Relaxed structures: P-3m1 Ag2BaS2(0001) on Fd-3m C(111)

1 cell of Ag2BaS2(0001) on 3 of C(111), with [2-1-10] along [1-21]; the film is strained by +0.1% and +0.1% in the plane and −0.1% along its normal. The learned potential PET-MAD placed the film on the substrate, for up to three pairs of terminations. DFT then relaxed up to 6 Å on each side of the interface, with the rest of the substrate held and the rest of the film rigid, and the same atoms of each slab alone.

The interface (8 Ag, 4 Ba, 42 C, 3 H and 8 S atoms), relaxed in r2SCAN+rVV10:
65
Lattice="0 4.3586 0 -3.7747 -2.1793 0 0 0 56" pbc="T T F"
H -3.773 0.726 6.579
H -1.257 0.726 6.579
H -2.515 2.905 6.579
C -3.774 0.726 7.679
C -1.258 0.726 7.679
C -2.516 2.905 7.679
C -3.774 -0.727 8.164
C -2.516 1.452 8.164
C -1.258 3.632 8.164
C -2.516 1.452 9.705
C 0 1.452 9.705
C -1.258 3.632 9.705
C -2.516 0 10.218
C -3.774 2.179 10.218
C -1.258 2.179 10.218
C -2.516 0 11.755
C 0 0 11.755
C -1.258 2.179 11.755
C -2.516 -1.453 12.269
C -1.258 0.726 12.269
C 0 2.906 12.269
C -2.516 -1.453 13.81
C -1.258 0.726 13.81
C 0 2.906 13.81
C -1.258 -0.726 14.324
C -2.516 1.453 14.324
C 0 1.453 14.324
C -1.258 -0.726 15.865
C -2.516 1.453 15.865
C 0 1.453 15.865
C -2.516 0 16.378
C 0 0 16.378
C -1.258 2.179 16.378
C -2.514 0 17.926
C -1.259 2.179 17.926
C 0 4.356 17.926
C -2.522 -1.45 18.427
C -3.774 0.718 18.427
C -1.252 0.729 18.427
C -3.774 0.732 20.031
C -1.264 0.721 20.029
C -2.51 2.9 20.029
C -2.516 1.451 20.389
C -1.258 3.63 20.44
C 0 1.45 20.476
S -3.774 -0.731 22.527
Ag -1.259 3.625 22.627
Ba -2.518 1.433 24.768
S -1.256 3.61 26.607
Ag -3.773 -0.753 27.466
Ag -1.256 3.606 29.245
S -3.773 -0.753 30.113
Ba -2.515 1.427 31.955
S -1.256 3.606 33.798
Ag -3.773 -0.753 34.666
Ag -1.256 3.606 36.445
S -3.773 -0.753 37.312
Ba -2.515 1.427 39.155
S -1.256 3.606 40.997
Ag -3.773 -0.753 41.865
Ag -1.256 3.606 43.644
S -3.768 -0.752 44.527
Ba -2.509 1.427 46.367
S -1.252 3.605 48.294
Ag -3.77 -0.754 48.762

The strained slab of P-3m1 Ag2BaS2(0001) alone (8 Ag, 4 Ba and 8 S atoms), relaxed in r2SCAN+rVV10:
20
Lattice="0 4.3586 0 -3.7747 -2.1793 0 0 0 40.32" pbc="T T F"
Ag -1.204 3.465 6.952
S -3.721 -0.891 7.423
Ba -2.463 1.29 9.349
S -1.204 3.468 11.189
Ag -3.722 -0.891 12.071
Ag -1.206 3.467 13.851
S -3.722 -0.891 14.718
Ba -2.464 1.288 16.561
S -1.206 3.467 18.403
Ag -3.722 -0.891 19.271
Ag -1.206 3.467 21.05
S -3.722 -0.891 21.918
Ba -2.464 1.288 23.76
S -1.206 3.467 25.603
Ag -3.722 -0.891 26.47
Ag -1.206 3.467 28.25
S -3.718 -0.891 29.133
Ba -2.459 1.289 30.973
S -1.201 3.466 32.9
Ag -3.719 -0.892 33.368
